Relaxed structures: Fm-3m Cu(110) on I-42d AgGaSe2(101)

9 cells of Cu(110) on 2 of AgGaSe2(101), with [1-11] along [010]; the film is strained by −3.2% and −4.8% in the plane and +4.5% along its normal. The learned potential PET-MAD placed the film on the substrate, for up to three pairs of terminations. DFT then relaxed up to 6 Å on each side of the interface, with the rest of the substrate held and the rest of the film rigid, and the same atoms of each slab alone.

The interface (Ag20Cu90Ga20Se40), relaxed in r2SCAN+rVV10:
170
Lattice="5.9815 0 0 0 12.4817 0 0 0 51.2" pbc="T T F"
Se 4.583 3.966 6.605
Se 1.592 10.207 6.605
Se 1.618 1.597 7.425
Se 4.609 7.838 7.425
Ga 5.629 5.726 7.694
Ga 2.638 11.967 7.694
Ga 2.992 3.384 8.279
Ga 0.001 9.625 8.279
Se 1.634 5.357 8.909
Se 4.625 11.598 8.909
Ag 0.161 1.218 9.58
Ag 3.152 7.459 9.58
Se 4.273 2.935 10.299
Se 1.282 9.176 10.299
Ag 0 4.845 10.919
Ag 2.991 11.086 10.919
Se 1.495 0.619 11.774
Se 4.486 6.859 11.774
Ga 2.991 2.449 12.269
Ga 0 8.69 12.269
Se 1.679 4.367 12.925
Se 4.67 10.608 12.925
Ga 0 0.045 13.582
Ga 2.991 6.286 13.582
Se 4.486 1.875 14.076
Se 1.495 8.116 14.076
Ag 0 3.882 14.894
Ag 2.991 10.123 14.894
Se 4.302 5.801 15.55
Se 1.311 12.041 15.55
Ag 2.991 1.478 16.207
Ag 0 7.719 16.207
Se 1.495 3.485 17.024
Se 4.486 9.726 17.024
Ga 2.991 5.315 17.519
Ga 0 11.556 17.519
Se 4.67 0.993 18.175
Se 1.679 7.234 18.175
Ga 0 2.912 18.832
Ga 2.991 9.152 18.832
Se 4.486 4.742 19.326
Se 1.495 10.983 19.326
Ag 2.991 0.508 20.144
Ag 0 6.749 20.144
Se 1.311 2.426 20.8
Se 4.302 8.667 20.8
Ag 2.991 4.345 21.457
Ag 0 10.586 21.457
Se 4.486 0.111 22.274
Se 1.495 6.352 22.274
Ga 0 1.941 22.769
Ga 2.991 8.182 22.769
Se 4.67 3.86 23.425
Se 1.679 10.1 23.425
Ga 0 5.778 24.082
Ga 2.991 12.019 24.082
Se 1.495 1.368 24.576
Se 4.486 7.609 24.576
Ag 2.991 3.374 25.394
Ag 0 9.615 25.394
Se 1.311 5.293 26.05
Se 4.302 11.534 26.05
Ag 3.104 7.085 26.72
Ag 0.116 0.864 26.763
Se 1.595 9.121 27.429
Se 4.521 2.878 27.497
Ga 5.942 4.786 27.983
Ga 2.999 11.001 28
Se 4.599 6.639 28.793
Se 1.626 0.341 28.851
Ga 2.936 2.348 29.248
Ga 0.064 8.558 29.207
Se 4.835 10.632 29.546
Se 1.622 4.345 29.665
Ag 3.413 6.12 31.241
Se 1.195 7.871 31.233
Ag 1.066 11.89 31.38
Se 3.809 1.88 31.468
Ag 5.699 4.529 31.451
Ag 3.367 10.186 31.538
Cu 5.532 6.84 32.849
Cu 3.498 3.931 32.894
Cu 3.519 12.388 32.947
Cu 1.635 1.378 32.966
Cu 5.55 2.558 33.049
Cu 1.565 5.417 33.033
Cu 3.438 8.108 33.044
Cu 1.369 9.512 32.973
Cu 5.402 10.898 33.076
Cu 1.492 11.65 34.146
Cu 5.517 4.72 34.215
Cu 3.535 6.053 34.207
Cu 5.53 0.534 34.289
Cu 1.525 3.35 34.315
Cu 5.414 8.813 34.326
Cu 3.429 10.231 34.261
Cu 3.53 1.944 34.414
Cu 1.456 7.458 34.382
Cu 1.504 1.225 35.588
Cu 5.519 2.645 35.617
Cu 3.524 4.035 35.609
Cu 1.511 5.4 35.625
Cu 5.455 6.747 35.617
Cu 3.453 8.142 35.614
Cu 1.464 9.568 35.585
Cu 5.474 10.931 35.603
Cu 3.486 12.308 35.569
Cu 5.478 0.537 36.903
Cu 3.494 1.924 36.934
Cu 1.515 3.314 36.928
Cu 5.494 4.701 36.922
Cu 3.483 6.088 36.93
Cu 1.478 7.479 36.943
Cu 5.463 8.853 36.92
Cu 3.472 10.239 36.899
Cu 1.496 11.639 36.881
Cu 1.492 1.228 38.221
Cu 5.484 2.614 38.223
Cu 3.496 4.009 38.24
Cu 1.491 5.392 38.237
Cu 5.475 6.779 38.239
Cu 3.479 8.171 38.233
Cu 1.485 9.565 38.226
Cu 5.478 10.943 38.218
Cu 3.482 12.319 38.226
Cu 5.478 0.539 39.549
Cu 3.484 1.926 39.549
Cu 1.49 3.313 39.549
Cu 5.478 4.7 39.549
Cu 3.484 6.086 39.549
Cu 1.49 7.473 39.549
Cu 5.478 8.86 39.549
Cu 3.484 10.247 39.549
Cu 1.49 11.634 39.549
Cu 1.49 1.234 40.845
Cu 5.478 2.621 40.845
Cu 3.484 4.008 40.845
Cu 1.49 5.394 40.845
Cu 5.478 6.781 40.845
Cu 3.484 8.168 40.845
Cu 1.49 9.555 40.845
Cu 5.478 10.942 40.845
Cu 3.484 12.329 40.845
Cu 5.478 0.537 42.138
Cu 3.484 1.924 42.138
Cu 1.49 3.311 42.138
Cu 5.478 4.697 42.138
Cu 3.484 6.084 42.138
Cu 1.49 7.471 42.138
Cu 5.478 8.858 42.138
Cu 3.484 10.245 42.138
Cu 1.49 11.632 42.138
Cu 1.49 1.23 43.469
Cu 5.477 2.617 43.469
Cu 3.483 4.004 43.469
Cu 1.49 5.391 43.469
Cu 5.477 6.777 43.469
Cu 3.483 8.164 43.469
Cu 1.49 9.551 43.469
Cu 5.477 10.938 43.469
Cu 3.483 12.325 43.469
Cu 5.476 0.535 44.693
Cu 3.482 1.922 44.693
Cu 1.488 3.309 44.693
Cu 5.476 4.696 44.693
Cu 3.482 6.083 44.693
Cu 1.488 7.469 44.693
Cu 5.476 8.856 44.693
Cu 3.482 10.243 44.693
Cu 1.488 11.63 44.693

The strained slab of Fm-3m Cu(110) alone (Cu90), relaxed in r2SCAN+rVV10:
90
Lattice="5.9815 0 0 0 12.4817 0 0 0 25.6" pbc="T T F"
Cu 1.478 1.238 6.931
Cu 5.466 2.625 6.931
Cu 3.472 4.012 6.931
Cu 1.478 5.399 6.931
Cu 5.466 6.786 6.931
Cu 3.472 8.172 6.931
Cu 1.478 9.559 6.931
Cu 5.466 10.946 6.931
Cu 3.472 12.333 6.931
Cu 5.466 0.545 8.16
Cu 3.472 1.932 8.16
Cu 1.478 3.318 8.16
Cu 5.466 4.705 8.16
Cu 3.472 6.092 8.16
Cu 1.478 7.479 8.16
Cu 5.466 8.866 8.16
Cu 3.472 10.253 8.16
Cu 1.478 11.64 8.16
Cu 1.478 1.238 9.514
Cu 5.466 2.625 9.514
Cu 3.472 4.012 9.514
Cu 1.478 5.399 9.514
Cu 5.466 6.786 9.514
Cu 3.472 8.172 9.514
Cu 1.478 9.559 9.514
Cu 5.466 10.946 9.514
Cu 3.472 12.333 9.514
Cu 5.466 0.545 10.812
Cu 3.472 1.931 10.812
Cu 1.478 3.318 10.812
Cu 5.466 4.705 10.812
Cu 3.472 6.092 10.812
Cu 1.478 7.479 10.812
Cu 5.466 8.866 10.812
Cu 3.472 10.253 10.812
Cu 1.478 11.639 10.812
Cu 1.478 1.238 12.135
Cu 5.466 2.625 12.135
Cu 3.472 4.012 12.135
Cu 1.478 5.399 12.135
Cu 5.466 6.785 12.135
Cu 3.472 8.172 12.135
Cu 1.478 9.559 12.135
Cu 5.466 10.946 12.135
Cu 3.472 12.333 12.135
Cu 5.466 0.545 13.452
Cu 3.472 1.931 13.452
Cu 1.479 3.318 13.452
Cu 5.466 4.705 13.452
Cu 3.472 6.092 13.452
Cu 1.479 7.479 13.452
Cu 5.466 8.866 13.452
Cu 3.472 10.253 13.452
Cu 1.479 11.639 13.452
Cu 1.479 1.239 14.748
Cu 5.466 2.626 14.748
Cu 3.473 4.013 14.748
Cu 1.479 5.4 14.748
Cu 5.466 6.787 14.748
Cu 3.473 8.174 14.748
Cu 1.479 9.56 14.748
Cu 5.466 10.947 14.748
Cu 3.473 12.334 14.748
Cu 5.466 0.542 16.041
Cu 3.472 1.929 16.041
Cu 1.478 3.316 16.041
Cu 5.466 4.703 16.041
Cu 3.472 6.09 16.041
Cu 1.478 7.477 16.041
Cu 5.466 8.864 16.041
Cu 3.472 10.25 16.041
Cu 1.478 11.637 16.041
Cu 1.478 1.236 17.372
Cu 5.465 2.622 17.372
Cu 3.471 4.009 17.372
Cu 1.478 5.396 17.372
Cu 5.465 6.783 17.372
Cu 3.471 8.17 17.372
Cu 1.478 9.557 17.372
Cu 5.465 10.944 17.372
Cu 3.471 12.33 17.372
Cu 5.464 0.541 18.596
Cu 3.47 1.928 18.596
Cu 1.477 3.314 18.596
Cu 5.464 4.701 18.596
Cu 3.47 6.088 18.596
Cu 1.477 7.475 18.596
Cu 5.464 8.862 18.596
Cu 3.47 10.249 18.596
Cu 1.477 11.636 18.596

The interface (Ag20Cu90Ga20Se40), relaxed in r2SCAN+rVV10:
170
Lattice="5.9815 0 0 0 12.4817 0 0 0 51.2" pbc="T T F"
Se 3.884 0.16 6.688
Se 0.893 6.401 6.688
Ag 2.8 4.954 7.234
Ag 5.791 11.195 7.234
Ag 5.674 1.465 8.022
Ag 2.684 7.706 8.022
Se 4.622 3.883 8.514
Se 1.631 10.124 8.514
Ga 0.081 5.856 8.85
Ga 3.072 12.097 8.85
Se 1.711 1.488 9.623
Se 4.702 7.729 9.623
Ga 2.996 3.444 10.264
Ga 0.005 9.684 10.264
Se 1.492 5.259 10.748
Se 4.483 11.5 10.748
Ag 0 1.016 11.569
Ag 2.991 7.256 11.569
Se 4.302 2.934 12.226
Se 1.311 9.175 12.226
Ag 0 4.853 12.882
Ag 2.991 11.094 12.882
Se 1.495 0.619 13.7
Se 4.486 6.859 13.7
Ga 2.991 2.449 14.194
Ga 0 8.69 14.194
Se 1.679 4.367 14.851
Se 4.67 10.608 14.851
Ga 0 0.045 15.507
Ga 2.991 6.286 15.507
Se 4.486 1.875 16.002
Se 1.495 8.116 16.002
Ag 0 3.882 16.819
Ag 2.991 10.123 16.819
Se 4.302 5.801 17.476
Se 1.311 12.041 17.476
Ag 2.991 1.478 18.132
Ag 0 7.719 18.132
Se 1.495 3.485 18.95
Se 4.486 9.726 18.95
Ga 2.991 5.315 19.444
Ga 0 11.556 19.444
Se 4.67 0.993 20.101
Se 1.679 7.234 20.101
Ga 0 2.912 20.757
Ga 2.991 9.152 20.757
Se 4.486 4.742 21.252
Se 1.495 10.983 21.252
Ag 2.991 0.508 22.069
Ag 0 6.749 22.069
Se 1.311 2.426 22.726
Se 4.302 8.667 22.726
Ag 2.991 4.345 23.382
Ag 0 10.586 23.382
Se 4.486 0.111 24.2
Se 1.495 6.352 24.2
Ga 0 1.941 24.694
Ga 2.991 8.182 24.694
Se 4.67 3.86 25.351
Se 1.679 10.1 25.351
Ga 0 5.778 26.007
Ga 2.991 12.019 26.007
Se 1.495 1.368 26.502
Se 4.486 7.609 26.502
Ag 2.953 3.398 27.308
Ag 5.86 9.709 27.267
Se 1.282 5.319 27.946
Se 4.409 11.756 27.923
Ag 3.117 7.105 28.644
Ag 0.425 0.966 28.942
Se 1.616 9.143 29.215
Se 4.484 2.774 29.366
Ga 5.73 4.794 29.707
Ga 3.108 10.943 29.757
Se 4.443 6.489 30.762
Se 1.825 0.1 30.999
Se 4.846 10.229 31.342
Se 1.416 4.321 31.452
Ga 1.281 8.679 31.573
Ga 3.72 2.892 31.668
Cu 3.571 5.281 32.722
Cu 5.271 7.748 32.712
Cu 1.394 6.478 32.819
Cu 1.479 10.852 32.824
Cu 5.356 12.059 32.849
Cu 3.289 0.861 32.874
Cu 1.369 2.308 32.888
Cu 3.351 9.289 32.914
Cu 5.508 3.829 33.002
Cu 5.336 1.622 34.148
Cu 3.447 3.094 34.142
Cu 1.351 8.584 34.064
Cu 3.376 7.207 34.236
Cu 5.37 9.968 34.179
Cu 1.345 0.296 34.281
Cu 1.489 4.508 34.26
Cu 5.415 5.87 34.292
Cu 3.387 11.378 34.281
Cu 3.373 0.994 35.507
Cu 1.402 2.393 35.469
Cu 5.411 3.752 35.535
Cu 3.427 5.147 35.519
Cu 1.413 6.566 35.536
Cu 5.387 7.942 35.49
Cu 3.354 9.278 35.513
Cu 1.367 10.655 35.464
Cu 5.364 12.056 35.514
Cu 1.382 0.28 36.835
Cu 5.385 1.673 36.809
Cu 3.395 3.058 36.809
Cu 1.413 4.466 36.833
Cu 1.39 8.616 36.827
Cu 5.362 9.994 36.821
Cu 3.368 11.38 36.834
Cu 5.396 5.851 36.853
Cu 3.402 7.224 36.852
Cu 3.387 0.986 38.133
Cu 1.395 2.371 38.12
Cu 5.387 3.756 38.141
Cu 3.393 5.135 38.138
Cu 5.384 7.928 38.143
Cu 3.385 9.307 38.147
Cu 1.383 10.687 38.133
Cu 5.373 12.08 38.132
Cu 1.402 6.538 38.151
Cu 1.394 0.292 39.462
Cu 5.381 1.678 39.462
Cu 3.388 3.065 39.462
Cu 1.394 4.452 39.462
Cu 5.381 5.839 39.462
Cu 3.388 7.226 39.462
Cu 1.394 8.613 39.462
Cu 5.381 9.999 39.462
Cu 3.388 11.386 39.462
Cu 3.388 0.986 40.757
Cu 1.394 2.373 40.757
Cu 5.381 3.76 40.757
Cu 3.388 5.147 40.757
Cu 1.394 6.534 40.757
Cu 5.381 7.921 40.757
Cu 3.388 9.307 40.757
Cu 1.394 10.694 40.757
Cu 5.381 12.081 40.757
Cu 1.393 0.289 42.05
Cu 5.381 1.676 42.05
Cu 3.387 3.063 42.05
Cu 1.393 4.45 42.05
Cu 5.381 5.837 42.05
Cu 3.387 7.224 42.05
Cu 1.393 8.611 42.05
Cu 5.381 9.997 42.05
Cu 3.387 11.384 42.05
Cu 3.387 0.983 43.382
Cu 1.393 2.369 43.382
Cu 5.381 3.756 43.382
Cu 3.387 5.143 43.382
Cu 1.393 6.53 43.382
Cu 5.381 7.917 43.382
Cu 3.387 9.304 43.382
Cu 1.393 10.691 43.382
Cu 5.381 12.077 43.382
Cu 1.392 0.288 44.605
Cu 5.38 1.675 44.605
Cu 3.386 3.062 44.605
Cu 1.392 4.448 44.605
Cu 5.38 5.835 44.605
Cu 3.386 7.222 44.605
Cu 1.392 8.609 44.605
Cu 5.38 9.996 44.605
Cu 3.386 11.383 44.605
